Relaxed structures: Pnma HfSi(001) on Im-3m W(110)

3 cells of HfSi(001) on 11 of W(110), with [1-10] along [1-12]; the film is strained by +1.8% and −1.4% in the plane and +0.1% along its normal. The learned potential PET-MAD placed the film on the substrate, for up to three pairs of terminations. DFT then relaxed up to 6 Å on each side of the interface, with the rest of the substrate held and the rest of the film rigid, and the same atoms of each slab alone.

The interface (30 Hf, 30 Si and 66 W atoms), relaxed in r2SCAN+rVV10:
126
Lattice="0 7.7376 0 -10.0307 -2.5792 0 0 0 38.4" pbc="T T F"
W -9.118 -1.287 6.843
W -6.382 -1.287 6.843
W -7.294 1.292 6.843
W -4.559 1.292 6.843
W -1.823 1.292 6.843
W -8.206 3.872 6.843
W -5.47 3.872 6.843
W -2.735 3.871 6.843
W 0.001 3.871 6.843
W -3.647 6.451 6.843
W -0.911 6.451 6.843
W -10.03 -2.578 8.994
W -8.206 0.001 8.994
W -5.47 0.001 8.994
W -2.734 0.001 8.994
W -9.118 2.58 8.994
W -6.382 2.58 8.994
W -3.646 2.58 8.994
W -0.911 2.58 8.994
W -7.294 5.16 8.994
W -4.558 5.16 8.994
W -1.823 5.16 8.994
W -9.119 -1.29 11.222
W -6.383 -1.29 11.222
W -7.295 1.29 11.222
W -4.559 1.29 11.222
W -1.824 1.29 11.222
W -8.207 3.869 11.222
W -5.471 3.869 11.222
W -2.736 3.869 11.222
W 0 3.869 11.222
W -3.647 6.448 11.222
W -0.912 6.448 11.222
W -5.467 -0.003 13.45
W -2.729 -0.006 13.448
W -9.111 2.572 13.448
W -8.2 -0.009 13.453
W -6.375 2.576 13.453
W -3.644 2.578 13.461
W -0.91 2.579 13.454
W -7.288 5.148 13.458
W -1.824 5.146 13.45
W -10.027 5.156 13.452
W -4.556 5.153 13.456
W -0.886 6.426 15.649
W -9.107 -1.3 15.695
W -6.393 -1.301 15.703
W -10.015 1.274 15.687
W -7.285 1.28 15.677
W -4.535 1.312 15.673
W -1.817 1.298 15.675
W -8.185 3.862 15.669
W -5.448 3.869 15.727
W -2.748 3.854 15.733
W -3.65 6.43 15.663
W -2.681 -0.015 17.756
W -5.464 0.05 17.816
W -0.909 2.531 17.904
W -9.088 2.557 17.868
W -6.309 2.646 17.858
W -9.969 5.126 17.871
W -1.835 5.112 17.861
W -8.198 -0.037 17.962
W -7.303 5.124 17.967
W -4.609 5.216 17.992
W -3.636 2.554 18.243
Si -6.465 -1.089 19.847
Si -1.463 0.892 19.758
Si -9.774 1.026 19.874
Si -3.094 4.844 20.051
Hf -3.883 -0.352 20.194
Hf -7.145 1.474 20.163
Hf -0.662 6.127 20.185
Hf -8.929 -1.401 20.942
Hf -5.551 4.47 21.073
Si -4.674 1.991 21.173
Si -8.139 3.768 21.22
Hf -2.075 2.829 21.319
Hf -5.965 -0.215 22.55
Hf -9.337 1.549 22.58
Hf -2.645 5.788 22.602
Si -3.295 0.645 22.653
Si -6.704 2.378 22.676
Si -0.019 6.74 22.671
Si -8.395 -0.669 23.728
Si -1.699 3.647 23.837
Si -5.057 5.331 23.753
Hf -0.958 1.108 23.903
Hf -4.304 2.797 23.9
Hf -7.651 4.53 23.904
Hf -3.829 -0.171 25.193
Hf -7.172 1.549 25.193
Hf -0.485 5.847 25.193
Si -6.44 -1.008 25.267
Si -9.784 0.712 25.267
Si -3.096 5.011 25.267
Si -1.424 0.282 26.425
Si -4.768 2.002 26.425
Si -8.111 3.721 26.425
Hf -8.845 -1.46 26.5
Hf -2.157 2.839 26.5
Hf -5.501 4.558 26.5
Hf -5.982 -0.196 27.814
Hf -9.326 1.523 27.814
Hf -2.639 5.822 27.814
Si -3.372 0.635 27.855
Si -6.716 2.355 27.855
Si -0.029 6.653 27.855
Si -8.38 -0.638 29.049
Si -1.692 3.66 29.049
Si -5.036 5.38 29.049
Hf -0.962 1.104 29.07
Hf -4.306 2.824 29.07
Hf -7.65 4.543 29.07
Hf -3.795 -0.147 30.407
Hf -7.138 1.573 30.407
Hf -0.451 5.871 30.407
Si -6.423 -0.987 30.611
Si -9.766 0.732 30.611
Si -3.079 5.031 30.611
Hf -8.936 -1.622 31.547
Hf -2.248 2.677 31.547
Hf -5.592 4.396 31.547
Si -1.435 0.228 31.657
Si -4.779 1.947 31.657
Si -8.123 3.667 31.657

The strained slab of Pnma HfSi(001) alone (30 Hf and 30 Si atoms), relaxed in r2SCAN+rVV10:
60
Lattice="0 7.7376 0 -10.0307 -2.5792 0 0 0 25.6" pbc="T T F"
Si -6.364 -1.131 6.955
Si -9.707 0.588 6.955
Si -3.02 4.887 6.955
Hf -3.842 -0.41 7.083
Hf -7.186 1.309 7.083
Hf -0.498 5.608 7.083
Si -1.335 0.223 8.005
Si -4.678 1.943 8.005
Si -8.022 3.662 8.005
Hf -8.717 -1.483 8.245
Hf -2.03 2.816 8.245
Hf -5.374 4.535 8.245
Hf -5.88 -0.246 9.577
Si -3.277 0.583 9.59
Hf -9.223 1.473 9.577
Si -6.621 2.303 9.59
Si -9.964 4.022 9.59
Hf -2.536 5.772 9.577
Si -8.3 -0.727 10.78
Hf -0.882 1.02 10.81
Hf -4.226 2.739 10.81
Si -1.612 3.572 10.78
Hf -7.569 4.459 10.81
Si -4.956 5.292 10.78
Hf -3.731 -0.235 12.146
Hf -7.075 1.485 12.146
Hf -0.388 5.783 12.146
Si -6.342 -1.071 12.221
Si -9.686 0.648 12.221
Si -2.999 4.947 12.221
Si -1.327 0.219 13.378
Si -4.67 1.938 13.378
Si -8.014 3.657 13.378
Hf -8.747 -1.524 13.453
Hf -2.06 2.775 13.453
Hf -5.403 4.494 13.453
Hf -5.885 -0.26 14.767
Si -3.275 0.572 14.808
Hf -9.228 1.46 14.767
Si -6.619 2.291 14.808
Si -9.962 4.011 14.808
Hf -2.541 5.758 14.767
Si -8.282 -0.702 16.002
Hf -0.865 1.04 16.023
Hf -4.208 2.76 16.023
Si -1.595 3.596 16.002
Hf -7.552 4.479 16.023
Si -4.939 5.316 16.002
Hf -3.697 -0.211 17.36
Hf -7.041 1.509 17.36
Hf -0.354 5.808 17.36
Si -6.325 -1.051 17.565
Si -9.669 0.668 17.565
Si -2.982 4.967 17.565
Hf -8.838 -1.686 18.501
Hf -2.151 2.613 18.501
Hf -5.495 4.332 18.501
Si -1.338 0.164 18.61
Si -4.682 1.884 18.61
Si -8.025 3.603 18.61
